Relaxed surfaces of CsC8 (Cmmm)

Miller indices refer to the conventional cell with roughly a = 4.9 Å, b = 12.0 Å, c = 4.3 Å. A slab's termination, or an adsorbate's site, needn't be the most stable one. Unless it was free, the lattice is the bulk crystal's, which may come from another functional.

A (010) slab with O added as an adsorbate (32 C, 4 Cs and 1 O atoms), relaxed in r2SCAN with the first 19 atoms held:
37
Lattice="6.5514 0 0 0.9216 6.4863 0 0 0 28.3614" pbc="T T F"
Cs 0 0 6.971
C 1.405 0.27 9.931
C 2.807 0.54 9.917
C 0.465 1.353 9.931
C 3.272 1.895 9.914
C 4.673 2.164 9.935
C 0.929 2.703 9.917
C 2.336 2.973 9.914
C 5.137 3.514 9.914
C 6.544 3.783 9.917
C 2.8 4.323 9.935
C 4.201 4.591 9.914
C 7.007 5.133 9.931
C 4.666 5.946 9.917
C 6.067 6.216 9.931
C 5.612 1.083 9.952
C 1.861 5.404 9.952
Cs 1.864 1.618 12.931
Cs 5.609 4.868 12.931
C 1.247 0.283 15.848
C 5.455 1.094 15.837
C 2.661 0.562 15.865
C 0.31 1.376 15.866
C 3.127 1.896 15.95
C 4.513 2.169 15.885
C 4.985 3.526 15.914
C 6.384 3.788 15.938
C 4.037 4.606 15.911
C 6.855 5.145 15.931
C 1.713 5.414 15.899
C 4.516 5.959 15.86
C 5.921 6.225 15.878
C 0.759 2.713 15.96
C 2.648 4.35 15.982
C 2.177 2.979 16.438
O 2.176 2.921 17.829
Cs 1.821 0.402 18.899

A (010) slab with O added as an adsorbate (32 C, 4 Cs and 1 O atoms), relaxed in r2SCAN with the first 19 atoms held:
37
Lattice="6.5514 0 0 0.9216 6.4863 0 0 0 28.3614" pbc="T T F"
Cs 0 0 6.971
C 1.405 0.27 9.931
C 2.807 0.54 9.917
C 0.465 1.353 9.931
C 3.272 1.895 9.914
C 4.673 2.164 9.935
C 0.929 2.703 9.917
C 2.336 2.973 9.914
C 5.137 3.514 9.914
C 6.544 3.783 9.917
C 2.8 4.323 9.935
C 4.201 4.591 9.914
C 7.007 5.133 9.931
C 4.666 5.946 9.917
C 6.067 6.216 9.931
C 5.612 1.083 9.952
C 1.861 5.404 9.952
Cs 1.864 1.618 12.931
Cs 5.609 4.868 12.931
C 1.447 0.303 15.895
C 5.643 1.1 15.85
C 0.5 1.381 15.856
C 3.297 1.912 15.911
C 4.705 2.19 15.886
C 0.96 2.736 15.883
C 2.366 2.998 15.874
C 5.161 3.539 15.931
C 6.572 3.813 15.91
C 2.844 4.35 15.889
C 7.044 5.17 15.882
C 1.895 5.43 15.867
C 6.114 6.247 15.914
C 2.832 0.577 15.975
C 4.228 4.606 15.985
C 4.707 5.975 16.431
O 4.754 6.001 17.82
Cs 7.276 6.367 18.85

A (010) slab (32 C and 4 Cs atoms), relaxed in r2SCAN with the first 19 atoms held:
36
Lattice="6.5514 0 0 0.9216 6.4863 0 0 0 28.3614" pbc="T T F"
Cs 0 0 6.971
C 1.405 0.27 9.931
C 2.807 0.54 9.917
C 0.465 1.353 9.931
C 3.272 1.895 9.914
C 4.673 2.164 9.935
C 0.929 2.703 9.917
C 2.336 2.973 9.914
C 5.137 3.514 9.914
C 6.544 3.783 9.917
C 2.8 4.323 9.935
C 4.201 4.591 9.914
C 7.007 5.133 9.931
C 4.666 5.946 9.917
C 6.067 6.216 9.931
C 5.612 1.083 9.952
C 1.861 5.404 9.952
Cs 1.864 1.618 12.931
Cs 5.609 4.868 12.931
C 1.424 0.289 15.936
C 2.829 0.556 15.945
C 5.631 1.102 15.912
C 0.487 1.369 15.936
C 3.29 1.914 15.947
C 4.695 2.179 15.929
C 0.948 2.722 15.946
C 2.358 2.988 15.948
C 6.565 3.799 15.945
C 2.818 4.341 15.929
C 7.027 5.152 15.93
C 1.883 5.419 15.913
C 4.685 5.965 15.944
C 6.089 6.232 15.929
C 5.155 3.532 15.95
C 4.223 4.607 15.95
Cs 7.448 6.474 18.907
